Relaxed surfaces of Fe2V9Mn8 (R3)

Miller indices refer to the conventional cell with roughly a = 18.4 Å, c = 5.2 Å. A slab's termination, or an adsorbate's site, needn't be the most stable one. Unless it was free, the lattice is the bulk crystal's, which may come from another functional.

A (10-10) slab (8 Fe, 32 Mn and 36 V atoms, net moment 30.2 μB), relaxed in r2SCAN with the first 28 atoms held:
76
Lattice="5.1535 0 0 0 18.3401 0 0 0 24.8914" pbc="T T F"
V 0.03 11.543 10.635
Fe 2.576 11.57 10.63
Fe 1.761 9.17 10.909
Mn 4.34 9.17 10.909
Mn 0.842 6.736 11.193
V 3.403 6.807 11.183
Mn 2.575 4.35 11.466
V 5.141 4.351 11.468
V 1.706 1.926 11.751
Mn 4.293 1.928 11.751
Mn 0.862 17.855 12.014
V 3.438 17.853 12.03
Mn 2.568 15.439 12.301
V 0.002 15.457 12.317
V 1.721 13.028 12.574
Mn 4.298 13.04 12.584
V 3.403 10.589 12.819
Mn 0.842 10.633 12.875
V 0.03 8.221 13.101
Fe 2.576 8.212 13.127
V 1.721 5.799 13.418
Mn 4.298 5.785 13.424
Mn 0.863 3.379 13.692
V 3.436 3.374 13.707
V 5.121 0.945 14.02
Mn 2.56 0.971 13.954
V 1.748 16.916 14.285
Fe 4.294 16.899 14.265
V 0.026 3.923 7.27
Mn 2.65 3.805 7.373
V 1.699 1.412 7.489
Mn 4.3 1.465 7.621
V 3.43 17.373 7.778
V 0.013 14.988 8.037
Fe 0.855 17.389 7.994
Mn 2.583 14.981 8.199
V 1.712 12.544 8.317
Mn 4.293 12.536 8.474
V 3.377 10.081 8.687
Mn 0.839 10.15 8.757
V 0.038 7.725 8.931
Fe 2.578 7.748 9.143
V 1.739 5.371 9.184
Mn 4.296 5.307 9.278
Mn 0.853 2.918 9.482
V 3.428 2.895 9.522
Mn 2.578 0.497 9.779
V 5.15 0.476 9.779
V 1.714 16.416 10.065
Mn 4.283 16.413 10.069
Mn 0.852 13.997 10.327
V 3.437 13.978 10.354
V 3.425 14.496 14.538
Mn 0.862 14.486 14.562
Mn 2.572 12.059 14.827
V 5.138 12.066 14.81
V 1.722 9.641 15.086
Mn 4.3 9.646 15.113
V 3.445 7.233 15.338
Mn 0.854 7.211 15.397
Mn 2.579 4.83 15.594
V 5.149 4.739 15.702
Fe 4.304 2.354 15.798
V 1.778 2.391 15.993
Mn 0.893 0.042 16.194
Fe 3.512 0.047 16.229
Mn 2.543 15.952 16.445
V 5.093 16.024 16.547
Mn 4.269 13.523 16.686
V 1.686 13.551 16.875
Mn 0.85 11.104 16.958
Mn 2.562 8.648 17.239
V 3.422 11.11 17.153
V 5.142 8.683 17.409
Mn 4.226 6.303 17.506
V 1.701 6.201 17.606

A (10-10) slab (8 Fe, 32 Mn and 36 V atoms, net moment 30.3 μB), relaxed in r2SCAN with the first 28 atoms held:
76
Lattice="5.1535 0 0 0 18.3401 0 0 0 24.8741" pbc="T T F"
V 0.03 17.391 10.596
Fe 2.576 17.382 10.621
V 1.721 14.969 10.913
Mn 4.298 14.955 10.918
Mn 0.863 12.549 11.186
V 3.436 12.544 11.201
Mn 2.56 10.141 11.448
V 5.121 10.115 11.514
V 1.748 7.746 11.78
Fe 4.294 7.729 11.759
Mn 0.863 5.305 12.028
V 3.436 5.321 12.025
Mn 2.575 2.892 12.3
V 5.141 2.893 12.298
V 1.718 0.476 12.574
Mn 4.299 0.486 12.586
V 3.437 16.416 12.844
Mn 0.851 16.411 12.868
V 0.002 13.978 13.144
Mn 2.568 14.001 13.137
V 1.748 11.543 13.424
Fe 4.294 11.57 13.419
Mn 0.905 9.17 13.698
Fe 3.479 9.17 13.698
Mn 2.56 6.736 13.982
V 5.121 6.807 13.972
V 1.706 4.351 14.257
Mn 4.293 4.35 14.255
V 0.018 9.71 7.281
Mn 2.654 9.609 7.382
V 1.743 7.218 7.476
Mn 4.319 7.247 7.642
V 3.444 4.745 7.76
Mn 0.877 4.796 7.92
V 0.081 2.342 8.093
Fe 2.62 2.358 8.275
Fe 1.793 0.041 8.388
Mn 4.328 0.036 8.418
V 3.367 15.995 8.61
Mn 0.822 15.936 8.723
V 5.129 13.489 8.851
Mn 2.579 13.538 9.034
V 1.718 11.129 9.209
Mn 4.3 11.073 9.313
Mn 0.869 8.698 9.486
V 3.442 8.676 9.541
V 0.009 6.276 9.808
Mn 2.577 6.266 9.771
V 1.739 3.847 10.07
Mn 4.302 3.865 10.062
V 3.413 1.417 10.335
Mn 0.835 1.47 10.391
V 3.43 1.923 14.538
Mn 0.855 1.928 14.561
V 0.001 17.843 14.821
Mn 2.579 17.852 14.818
V 1.717 15.44 15.103
Mn 4.286 15.425 15.104
Mn 0.857 13.012 15.398
V 3.435 13.017 15.351
V 5.103 10.542 15.636
Mn 2.56 10.628 15.597
Fe 4.264 8.213 15.739
V 1.744 8.265 15.951
Mn 0.852 5.811 16.133
V 3.446 5.837 16.283
Mn 2.578 3.374 16.41
V 0.008 3.391 16.596
Mn 4.279 0.935 16.693
V 1.685 0.923 16.856
Fe 0.853 16.865 16.896
V 3.432 16.884 17.109
Mn 2.56 14.452 17.263
V 0.004 14.495 17.386
Mn 4.195 12.089 17.488
V 1.663 11.989 17.59

A (11-20) slab (8 Fe, 32 Mn and 36 V atoms, net moment 25.8 μB), relaxed in r2SCAN with the first 40 atoms held:
76
Lattice="5.1535 0 0 1.7178 10.5887 0 0 0 32.4658" pbc="T T F"
Fe 0.859 0.279 11.609
V 3.466 0.274 11.582
Mn 2.575 6.693 12.101
V 5.141 6.694 12.102
Mn 2.581 2.512 12.588
V 5.154 2.497 12.583
V 1.721 8.924 13.068
Mn 4.298 8.914 13.08
V 1.706 4.736 13.56
Mn 4.293 4.738 13.56
V 1.72 0.554 14.017
Mn 4.286 0.561 14.04
V 3.436 6.968 14.53
Mn 6.016 6.965 14.515
Mn 0.862 2.78 14.994
V 3.438 2.785 15.008
Mn 2.568 9.197 15.478
V 5.155 9.181 15.496
Mn 2.56 5.011 15.945
V 5.121 5.02 16.016
Mn 2.568 0.83 16.45
V 5.155 0.854 16.455
Fe 4.294 7.233 16.938
V 1.748 7.213 16.955
V 1.748 3.102 17.43
Fe 4.294 3.077 17.421
V 3.438 9.468 17.892
Mn 6.016 9.483 17.894
Mn 0.905 5.294 18.379
Fe 3.479 5.294 18.379
Mn 0.863 1.112 18.865
V 3.436 1.124 18.855
V 5.121 7.478 19.324
Mn 2.56 7.544 19.351
Mn 2.56 3.328 19.842
V 5.121 3.384 19.798
V 1.706 9.747 20.305
Mn 4.293 9.747 20.307
V 1.748 5.568 20.753
Fe 4.294 5.573 20.779
V 3.509 6.221 7.264
Mn 6.132 6.211 7.363
V 3.556 1.747 7.833
Fe 1.005 1.851 7.959
V 5.251 8.52 8.21
Fe 2.627 8.424 8.366
V 5.177 4.127 8.61
Mn 2.591 4.173 8.693
Fe 1.728 10.58 9.179
Mn 4.283 10.567 9.247
Mn 4.303 6.411 9.634
V 1.726 6.438 9.67
Mn 4.274 2.226 10.149
V 1.688 2.179 10.157
V 3.406 8.678 10.634
Mn 5.985 8.631 10.653
Mn 0.846 4.447 11.112
V 3.426 4.449 11.107
V 1.7 1.4 21.27
Mn 4.3 1.404 21.277
V 3.436 7.793 21.756
Mn 6.024 7.804 21.783
V 3.436 3.632 22.222
Mn 0.864 3.628 22.272
V 5.149 10.027 22.718
Mn 2.569 10.034 22.767
Mn 2.567 5.837 23.141
V 5.15 5.854 23.231
Mn 2.556 1.672 23.64
V 5.14 1.694 23.754
Mn 4.257 8.108 24.125
V 1.701 8.015 24.263
Mn 4.187 3.903 24.57
V 1.676 3.918 24.669
Mn 5.938 10.28 25.042
V 3.416 10.359 25.185
